Relaxed surfaces of Ag2TeO3 (P21/c)

Miller indices refer to the conventional cell with roughly a = 4.9 Å, b = 10.5 Å, c = 7.0 Å, beta = 91.4°. A slab's termination, or an adsorbate's site, needn't be the most stable one. Unless it was free, the lattice is the bulk crystal's, which may come from another functional.

A (110) slab (24 Ag, 36 O and 12 Te atoms), relaxed in r2SCAN with the first 30 atoms held:
72
Lattice="7.1438 0 0 0.2864 11.5619 0 0 0 27.9849" pbc="T T F"
O 6.269 1.343 11.641
Ag 0.878 2.899 11.713
Ag 4.45 2.93 11.728
Ag 2.98 8.632 11.816
Ag 6.552 8.663 11.831
O 1.161 10.218 11.903
O 5.071 10.76 12.712
O 5.932 4.949 12.775
O 2.697 3.981 12.877
Ag 0.893 5.99 13.155
Ag 2.679 0.157 13.268
Te 6.1 0.419 13.285
Te 4.615 6.172 13.346
O 5.802 7.565 13.82
O 2.23 7.807 13.933
O 4.914 1.675 14.052
O 1.342 1.917 14.165
Te 2.529 3.31 14.639
Te 1.043 9.063 14.7
Ag 4.465 9.325 14.717
Ag 6.251 3.492 14.83
O 4.447 5.5 15.108
O 1.212 4.533 15.21
O 2.36 10.284 15.273
O 6.269 10.825 16.082
Ag 0.592 0.819 16.154
Ag 4.164 0.85 16.169
Ag 2.694 6.552 16.257
Ag 6.266 6.583 16.272
O 0.875 8.138 16.344
O 6.228 3.839 7.147
Ag 4.477 5.016 7.565
Ag 0.698 5.316 7.674
O 4.846 1.51 8.29
O 2.739 6.074 8.343
O 6.313 7.189 8.328
Te 6.366 2.561 8.55
Te 4.916 8.362 8.818
Ag 1.106 8.191 8.987
Ag 3.108 2.499 9.068
O 2.555 9.82 9.537
O 6.01 9.62 9.66
O 1.652 3.971 9.761
O 5.634 3.681 9.851
Te 2.834 5.429 10.153
Te 1.37 11.106 10.241
Ag 4.806 11.528 10.294
O 4.472 7.438 10.412
Ag 6.485 5.744 10.454
O 2.362 0.793 10.827
O 1.526 6.567 10.849
O 5.618 2.914 17.136
O 4.782 8.689 17.157
Ag 0.659 3.738 17.531
O 2.672 2.044 17.573
Ag 2.625 9.515 17.691
Te 6.06 9.938 17.744
Te 4.31 4.053 17.832
O 1.51 5.801 18.134
O 5.492 5.511 18.224
O 1.42 11.424 18.325
O 4.876 11.224 18.448
Ag 4.036 6.983 18.917
Ag 6.038 1.291 18.998
Te 2.228 1.12 19.167
Te 0.778 6.921 19.435
O 4.404 3.408 19.642
O 0.831 2.293 19.657
O 2.297 7.972 19.695
Ag 6.445 4.166 20.311
Ag 2.667 4.465 20.42
O 0.916 5.643 20.838
